Relaxed surfaces of IrB (P-6m2)

Miller indices refer to the conventional cell with roughly a = 3.0 Å, c = 2.7 Å. A slab's termination, or an adsorbate's site, needn't be the most stable one. Unless it was free, the lattice is the bulk crystal's, which may come from another functional.

A (11-20) slab (30 B and 30 Ir atoms), relaxed in r2SCAN:
60
Lattice="5.9071 0 0 2.2067 7.203 0 0 0 27.9711" pbc="T T F"
Ir 5.965 6.155 6.99
Ir 2.216 1.155 7.271
B 6.134 1.636 7.318
Ir 6.828 3.575 7.305
B 4.918 4.506 7.398
B 4.022 6.231 7.415
B 3.767 0.318 8.606
Ir 4.592 2.344 8.604
B 2.415 2.743 8.607
B 7.049 5.297 8.583
Ir 3.292 4.71 8.657
Ir 2.242 7.19 8.661
B 6.074 1.623 10.132
B 4.834 4.028 10.111
B 3.673 6.376 10.142
Ir 2.39 1.208 10.2
Ir 7.007 3.606 10.208
Ir 5.836 6.027 10.235
Ir 0.092 0.044 11.684
B 3.821 0.428 11.711
Ir 4.73 2.43 11.672
B 2.541 2.83 11.673
Ir 3.494 4.823 11.673
B 7.242 5.242 11.703
Ir 2.407 1.233 13.209
B 6.131 1.635 13.203
Ir 1.164 3.633 13.199
B 4.902 4.037 13.187
Ir 5.856 6.042 13.234
B 3.685 6.43 13.195
Ir 0.058 0.024 14.719
B 3.779 0.424 14.747
Ir 4.711 2.419 14.718
B 2.536 2.83 14.734
Ir 3.498 4.829 14.687
B 7.237 5.215 14.738
Ir 1.104 3.596 16.237
B 4.85 4.015 16.226
Ir 5.814 6.016 16.248
B 3.638 6.403 16.224
Ir 2.333 1.201 16.252
B 6.056 1.6 16.257
Ir 4.588 2.367 17.707
Ir 3.423 4.787 17.686
Ir 8.08 7.168 17.723
B 3.654 0.384 17.798
B 2.414 2.792 17.814
B 7.164 5.129 17.789
Ir 2.155 1.096 19.317
B 5.891 1.489 19.313
Ir 6.763 3.461 19.263
B 4.616 4.045 19.34
Ir 5.71 5.941 19.259
B 3.539 6.271 19.323
B 2.488 3.249 20.513
B 1.595 4.972 20.504
B 3.691 0.381 20.608
Ir 4.397 2.314 20.611
Ir 7.888 7.094 20.646
Ir 3.535 4.894 20.938
